Relaxed surfaces of ZnMo2O4 (Fd-3m)

Miller indices refer to the conventional cell with roughly a = 8.8 Å. A slab's termination, or an adsorbate's site, needn't be the most stable one. Unless it was free, the lattice is the bulk crystal's, which may come from another functional.

A (111) slab (16 Mo, 32 O and 8 Zn atoms), relaxed in r2SCAN+U:
56
Lattice="6.1684 0 0 0 10.7813 0 0 0 24.6981" pbc="T T F"
Mo 3.111 3.838 5.94
Zn 0.255 1.927 7.228
O 3.364 5.427 7.219
Zn 3.378 7.361 7.221
O 1.9 2.899 7.301
O 4.828 2.899 7.286
O 1.773 8.211 7.431
O 0.202 0.092 7.451
O 3.354 0.138 7.519
O 0.201 5.507 7.519
O 4.959 8.308 7.536
Mo 1.783 9.97 8.545
Mo 4.928 10.009 8.484
Mo 3.399 1.924 8.571
Mo 4.852 4.601 8.582
Mo 1.791 4.686 8.574
Mo 0.31 7.305 8.583
O 1.839 1.033 9.737
O 4.854 0.936 9.77
O 3.288 3.709 9.763
O 0.262 3.862 9.827
O 4.917 6.359 9.806
O 0.228 9.114 9.751
O 3.422 9.235 9.777
O 1.756 6.35 9.866
Zn 0.267 1.956 10.49
Zn 3.358 7.36 10.498
Mo 3.299 0.169 11.048
Mo 0.215 5.576 11.15
Zn 3.352 3.789 11.706
Zn 0.272 9.164 11.701
O 4.842 10.177 12.331
O 3.35 1.885 12.37
O 0.206 2.037 12.433
O 1.772 4.811 12.428
O 0.341 7.29 12.424
O 3.315 7.409 12.449
O 1.832 10.167 12.392
O 4.926 4.711 12.464
Mo 1.771 1.145 13.612
Mo 4.878 1.061 13.623
Mo 0.319 3.82 13.627
Mo 3.395 9.221 13.613
Mo 1.848 6.515 13.718
Mo 4.87 6.554 13.655
O 3.287 0.239 14.677
O 0.273 5.606 14.681
O 3.29 5.65 14.748
O 1.876 8.218 14.662
O 4.859 8.315 14.764
O 1.752 2.846 14.909
O 4.992 2.844 14.899
O 0.284 0.319 14.976
Zn 3.348 3.815 14.967
Zn 0.296 9.164 14.974
Mo 0.04 1.903 16.258

A (111) slab with H2O added as an adsorbate (2 H, 16 Mo, 33 O and 8 Zn atoms), relaxed in r2SCAN+U with the first 17 atoms held:
59
Lattice="6.1684 0 0 0 10.7813 0 0 0 24.6981" pbc="T T F"
Mo 3.111 3.838 5.94
Zn 0.255 1.927 7.228
O 3.364 5.427 7.219
Zn 3.378 7.361 7.221
O 1.9 2.899 7.301
O 4.828 2.899 7.286
O 1.773 8.211 7.431
O 0.202 0.092 7.451
O 3.354 0.138 7.519
O 0.201 5.507 7.519
O 4.959 8.308 7.536
Mo 1.783 9.97 8.545
Mo 4.928 10.009 8.484
Mo 3.399 1.924 8.571
Mo 4.852 4.601 8.582
Mo 1.791 4.686 8.574
Mo 0.31 7.305 8.583
O 1.845 1.029 9.742
O 4.852 0.934 9.771
O 3.287 3.709 9.759
O 0.262 3.855 9.821
O 4.908 6.364 9.799
O 0.228 9.115 9.757
O 3.421 9.24 9.781
O 1.758 6.353 9.861
Zn 0.264 1.954 10.464
Zn 3.355 7.365 10.496
Mo 3.308 0.17 11.061
Mo 0.21 5.577 11.141
Zn 3.351 3.784 11.705
Zn 0.26 9.147 11.712
O 3.368 1.893 12.367
O 0.199 1.991 12.417
O 4.929 4.699 12.448
O 1.767 4.808 12.393
O 0.339 7.272 12.435
O 1.85 10.132 12.4
O 4.825 10.157 12.356
O 3.327 7.425 12.454
Mo 1.756 1.133 13.548
Mo 0.321 3.807 13.609
Mo 3.391 9.166 13.635
Mo 4.914 1.065 13.654
Mo 1.864 6.467 13.722
Mo 4.866 6.524 13.659
O 0.273 5.578 14.662
O 3.289 5.572 14.729
O 1.877 8.165 14.668
O 3.276 0.236 14.799
O 0.301 0.274 14.826
O 1.804 2.852 14.823
O 4.856 8.276 14.779
O 5.111 2.789 14.934
Zn 0.296 9.168 14.918
Zn 3.487 3.742 15.04
H 3.028 0.46 15.75
Mo 0.549 2.114 16.366
O 2.326 1.231 17.051
H 2.353 0.773 17.892

A (111) slab with H2O added as an adsorbate (2 H, 16 Mo, 33 O and 8 Zn atoms, net moment 2 μB), relaxed in r2SCAN+U with the first 17 atoms held:
59
Lattice="6.1684 0 0 0 10.7813 0 0 0 24.6981" pbc="T T F"
Mo 3.111 3.838 5.94
Zn 0.255 1.927 7.228
O 3.364 5.427 7.219
Zn 3.378 7.361 7.221
O 1.9 2.899 7.301
O 4.828 2.899 7.286
O 1.773 8.211 7.431
O 0.202 0.092 7.451
O 3.354 0.138 7.519
O 0.201 5.507 7.519
O 4.959 8.308 7.536
Mo 1.783 9.97 8.545
Mo 4.928 10.009 8.484
Mo 3.399 1.924 8.571
Mo 4.852 4.601 8.582
Mo 1.791 4.686 8.574
Mo 0.31 7.305 8.583
O 1.84 1.031 9.732
O 4.852 0.932 9.769
O 3.287 3.713 9.761
O 0.263 3.866 9.824
O 4.912 6.363 9.807
O 0.229 9.112 9.753
O 3.42 9.231 9.779
O 1.756 6.351 9.868
Zn 0.265 1.955 10.469
Zn 3.351 7.361 10.495
Mo 3.297 0.17 11.056
Mo 0.21 5.581 11.145
Zn 3.336 3.785 11.709
Zn 0.253 9.17 11.707
O 3.346 1.889 12.342
O 4.825 10.155 12.341
O 0.203 2.071 12.404
O 1.769 4.839 12.436
O 0.289 7.277 12.44
O 1.825 10.15 12.387
O 4.89 4.767 12.455
O 3.279 7.395 12.465
Mo 1.761 1.147 13.59
Mo 4.885 1.079 13.632
Mo 0.267 3.82 13.563
Mo 3.379 9.228 13.629
Mo 1.822 6.547 13.728
Mo 4.812 6.593 13.679
O 1.814 8.237 14.649
O 3.28 0.245 14.655
O 4.951 2.883 14.749
O 1.743 2.88 14.834
O 0.215 5.592 14.804
O 3.234 5.69 14.776
O 4.878 8.342 14.772
O 0.288 0.426 14.995
Zn 3.363 3.836 14.963
Zn 0.269 9.315 15.004
H 0.189 5.198 15.774
Mo 0.291 2.264 16.269
O 0.122 4.252 16.943
H 0.633 4.562 17.694

A (111) slab with H2O added as an adsorbate (2 H, 16 Mo, 33 O and 8 Zn atoms), relaxed in r2SCAN+U with the first 17 atoms held:
59
Lattice="6.1684 0 0 0 10.7813 0 0 0 24.6981" pbc="T T F"
Mo 3.111 3.838 5.94
Zn 0.255 1.927 7.228
O 3.364 5.427 7.219
Zn 3.378 7.361 7.221
O 1.9 2.899 7.301
O 4.828 2.899 7.286
O 1.773 8.211 7.431
O 0.202 0.092 7.451
O 3.354 0.138 7.519
O 0.201 5.507 7.519
O 4.959 8.308 7.536
Mo 1.783 9.97 8.545
Mo 4.928 10.009 8.484
Mo 3.399 1.924 8.571
Mo 4.852 4.601 8.582
Mo 1.791 4.686 8.574
Mo 0.31 7.305 8.583
O 1.833 1.035 9.728
O 4.85 0.93 9.774
O 3.29 3.709 9.762
O 0.262 3.851 9.816
O 4.899 6.37 9.794
O 0.229 9.121 9.76
O 3.418 9.223 9.769
O 1.753 6.35 9.868
Zn 0.263 1.96 10.475
Zn 3.348 7.36 10.509
Mo 3.286 0.162 11.032
Mo 0.195 5.575 11.133
Zn 3.326 3.779 11.716
Zn 0.24 9.13 11.715
O 3.356 1.862 12.323
O 0.221 2.021 12.421
O 1.746 4.773 12.402
O 0.231 7.278 12.41
O 1.894 10.07 12.419
O 4.735 10.079 12.369
O 4.89 4.76 12.474
O 3.291 7.414 12.482
Mo 1.799 1.114 13.587
Mo 4.87 1.071 13.638
Mo 0.269 3.792 13.573
Mo 1.797 6.499 13.704
Mo 4.797 6.563 13.694
Mo 3.388 9.171 13.72
O 3.298 0.174 14.687
O 4.938 2.844 14.722
O 1.898 8.355 14.686
O 4.892 8.421 14.732
O 1.771 2.847 14.81
O 0.187 5.556 14.821
Zn 3.389 3.874 14.948
O 3.31 5.71 14.87
O 0.296 0.456 14.989
Zn 0.336 9.351 15.021
H 0.181 5.218 15.778
Mo 0.428 2.27 16.337
O 0.205 4.198 17.055
H 0.796 4.52 17.74

A (111) slab (16 Mo, 32 O and 8 Zn atoms), relaxed in r2SCAN+U with the first 17 atoms held:
56
Lattice="6.1684 0 0 0 10.7813 0 0 0 24.6981" pbc="T T F"
Mo 3.111 3.838 5.94
Zn 0.255 1.927 7.228
O 3.364 5.427 7.219
Zn 3.378 7.361 7.221
O 1.9 2.899 7.301
O 4.828 2.899 7.286
O 1.773 8.211 7.431
O 0.202 0.092 7.451
O 3.354 0.138 7.519
O 0.201 5.507 7.519
O 4.959 8.308 7.536
Mo 1.783 9.97 8.545
Mo 4.928 10.009 8.484
Mo 3.399 1.924 8.571
Mo 4.852 4.601 8.582
Mo 1.791 4.686 8.574
Mo 0.31 7.305 8.583
O 1.834 1.035 9.733
O 4.848 0.93 9.778
O 3.289 3.707 9.761
O 0.262 3.844 9.814
O 4.899 6.369 9.791
O 0.23 9.123 9.758
O 3.419 9.23 9.77
O 1.753 6.349 9.867
Zn 0.262 1.96 10.492
Zn 3.35 7.359 10.52
Mo 3.288 0.162 11.03
Mo 0.194 5.569 11.133
Zn 3.324 3.791 11.71
Zn 0.242 9.121 11.708
O 3.355 1.863 12.345
O 0.22 1.981 12.441
O 1.733 4.746 12.401
O 0.249 7.28 12.394
O 1.891 10.085 12.429
O 4.744 10.09 12.37
O 4.907 4.714 12.465
O 3.309 7.442 12.473
Mo 1.81 1.108 13.585
Mo 4.859 1.06 13.636
Mo 0.278 3.803 13.628
Mo 1.797 6.474 13.699
Mo 4.835 6.528 13.683
Mo 3.395 9.158 13.709
O 3.295 0.173 14.702
O 0.201 5.554 14.707
O 1.934 8.335 14.701
O 4.882 8.401 14.735
O 4.952 2.803 14.814
O 1.771 2.816 14.927
O 3.322 5.682 14.861
O 0.294 0.382 14.992
Zn 3.415 3.868 14.962
Zn 0.345 9.238 15.01
Mo 0.433 2.01 16.262

A (111) slab with NH3 added as an adsorbate (3 H, 16 Mo, 1 N, 32 O and 8 Zn atoms, net moment 2 μB), relaxed in r2SCAN+U with the first 17 atoms held:
60
Lattice="6.1684 0 0 0 10.7813 0 0 0 24.6981" pbc="T T F"
Mo 3.111 3.838 5.94
Zn 0.255 1.927 7.228
O 3.364 5.427 7.219
Zn 3.378 7.361 7.221
O 1.9 2.899 7.301
O 4.828 2.899 7.286
O 1.773 8.211 7.431
O 0.202 0.092 7.451
O 3.354 0.138 7.519
O 0.201 5.507 7.519
O 4.959 8.308 7.536
Mo 1.783 9.97 8.545
Mo 4.928 10.009 8.484
Mo 3.399 1.924 8.571
Mo 4.852 4.601 8.582
Mo 1.791 4.686 8.574
Mo 0.31 7.305 8.583
O 1.843 1.03 9.738
O 4.854 0.934 9.769
O 3.287 3.712 9.761
O 0.262 3.863 9.826
O 4.915 6.36 9.807
O 0.229 9.113 9.751
O 3.421 9.234 9.779
O 1.757 6.35 9.868
Zn 0.267 1.954 10.484
Zn 3.357 7.362 10.504
Mo 3.304 0.168 11.057
Mo 0.213 5.577 11.147
Zn 3.344 3.787 11.703
Zn 0.266 9.168 11.703
O 4.839 10.162 12.338
O 3.358 1.891 12.356
O 0.213 2.048 12.422
O 1.771 4.816 12.435
O 0.316 7.285 12.426
O 1.836 10.154 12.395
O 4.912 4.734 12.46
O 3.302 7.404 12.459
Mo 1.778 1.139 13.592
Mo 4.891 1.066 13.635
Mo 0.286 3.823 13.604
Mo 3.399 9.218 13.629
Mo 1.82 6.529 13.72
Mo 4.851 6.57 13.673
O 3.291 0.24 14.674
O 0.247 5.594 14.725
O 1.85 8.223 14.656
O 4.962 2.857 14.803
O 3.258 5.671 14.778
O 4.878 8.321 14.785
O 1.746 2.851 14.913
Zn 3.366 3.83 14.912
O 0.296 0.368 14.982
Zn 0.292 9.245 14.986
Mo 0.293 2.109 16.227
H 0.267 4.851 16.348
N 0.299 4.193 17.161
H 1.147 4.409 17.674
H 5.702 4.439 17.777

A (111) slab with NH3 added as an adsorbate (3 H, 16 Mo, 1 N, 32 O and 8 Zn atoms), relaxed in r2SCAN+U with the first 17 atoms held:
60
Lattice="6.1684 0 0 0 10.7813 0 0 0 24.6981" pbc="T T F"
Mo 3.111 3.838 5.94
Zn 0.255 1.927 7.228
O 3.364 5.427 7.219
Zn 3.378 7.361 7.221
O 1.9 2.899 7.301
O 4.828 2.899 7.286
O 1.773 8.211 7.431
O 0.202 0.092 7.451
O 3.354 0.138 7.519
O 0.201 5.507 7.519
O 4.959 8.308 7.536
Mo 1.783 9.97 8.545
Mo 4.928 10.009 8.484
Mo 3.399 1.924 8.571
Mo 4.852 4.601 8.582
Mo 1.791 4.686 8.574
Mo 0.31 7.305 8.583
O 1.841 1.031 9.736
O 4.851 0.932 9.77
O 3.287 3.711 9.761
O 0.263 3.865 9.827
O 4.915 6.361 9.808
O 0.229 9.113 9.752
O 3.42 9.23 9.778
O 1.756 6.35 9.868
Zn 0.266 1.954 10.478
Zn 3.356 7.359 10.51
Mo 3.3 0.164 11.055
Mo 0.212 5.58 11.149
Zn 3.34 3.789 11.701
Zn 0.256 9.165 11.704
O 3.349 1.887 12.35
O 4.831 10.159 12.342
O 0.206 2.049 12.414
O 1.775 4.826 12.436
O 0.304 7.284 12.434
O 1.827 10.154 12.397
O 4.9 4.748 12.458
O 3.295 7.407 12.467
Mo 1.77 1.141 13.587
Mo 4.884 1.077 13.637
Mo 0.273 3.829 13.59
Mo 3.39 9.222 13.633
Mo 1.813 6.532 13.729
Mo 4.84 6.576 13.685
O 3.282 0.248 14.672
O 0.241 5.593 14.732
O 1.838 8.229 14.663
O 4.961 2.863 14.78
O 3.243 5.672 14.791
O 4.875 8.335 14.79
O 1.732 2.859 14.897
Zn 3.378 3.824 14.879
O 0.293 0.398 15.008
Zn 0.287 9.269 14.977
Mo 0.397 2.098 16.312
H 0.337 4.831 16.329
N 0.41 4.216 17.176
H 1.269 4.478 17.647
H 5.823 4.489 17.796

A (111) slab (16 Mo, 32 O and 8 Zn atoms), relaxed in r2SCAN+U with the first 17 atoms held:
56
Lattice="6.1684 0 0 0 10.7813 0 0 0 24.6981" pbc="T T F"
Mo 3.111 3.838 5.94
Zn 0.255 1.927 7.228
O 3.364 5.427 7.219
Zn 3.378 7.361 7.221
O 1.9 2.899 7.301
O 4.828 2.899 7.286
O 1.773 8.211 7.431
O 0.202 0.092 7.451
O 3.354 0.138 7.519
O 0.201 5.507 7.519
O 4.959 8.308 7.536
Mo 1.783 9.97 8.545
Mo 4.928 10.009 8.484
Mo 3.399 1.924 8.571
Mo 4.852 4.601 8.582
Mo 1.791 4.686 8.574
Mo 0.31 7.305 8.583
O 1.84 1.032 9.738
O 4.852 0.934 9.772
O 3.287 3.711 9.764
O 0.262 3.861 9.825
O 4.914 6.361 9.804
O 0.229 9.114 9.751
O 3.421 9.235 9.778
O 1.756 6.349 9.865
Zn 0.265 1.956 10.489
Zn 3.356 7.36 10.5
Mo 3.3 0.167 11.051
Mo 0.212 5.575 11.146
Zn 3.339 3.793 11.708
Zn 0.254 9.162 11.701
O 4.832 10.166 12.337
O 3.343 1.886 12.365
O 0.201 2.035 12.43
O 1.758 4.804 12.435
O 0.316 7.286 12.427
O 3.297 7.407 12.449
O 1.822 10.168 12.392
O 4.92 4.719 12.456
Mo 1.77 1.135 13.589
Mo 4.872 1.07 13.639
Mo 0.273 3.818 13.633
Mo 3.387 9.215 13.617
Mo 1.824 6.511 13.717
Mo 4.844 6.556 13.664
O 3.273 0.238 14.675
O 0.246 5.605 14.684
O 1.863 8.212 14.663
O 4.962 2.838 14.832
O 3.251 5.636 14.751
O 4.852 8.32 14.773
O 0.288 0.331 14.988
O 1.711 2.828 14.985
Zn 3.374 3.803 14.967
Zn 0.291 9.174 14.981
Mo 0.406 1.906 16.293
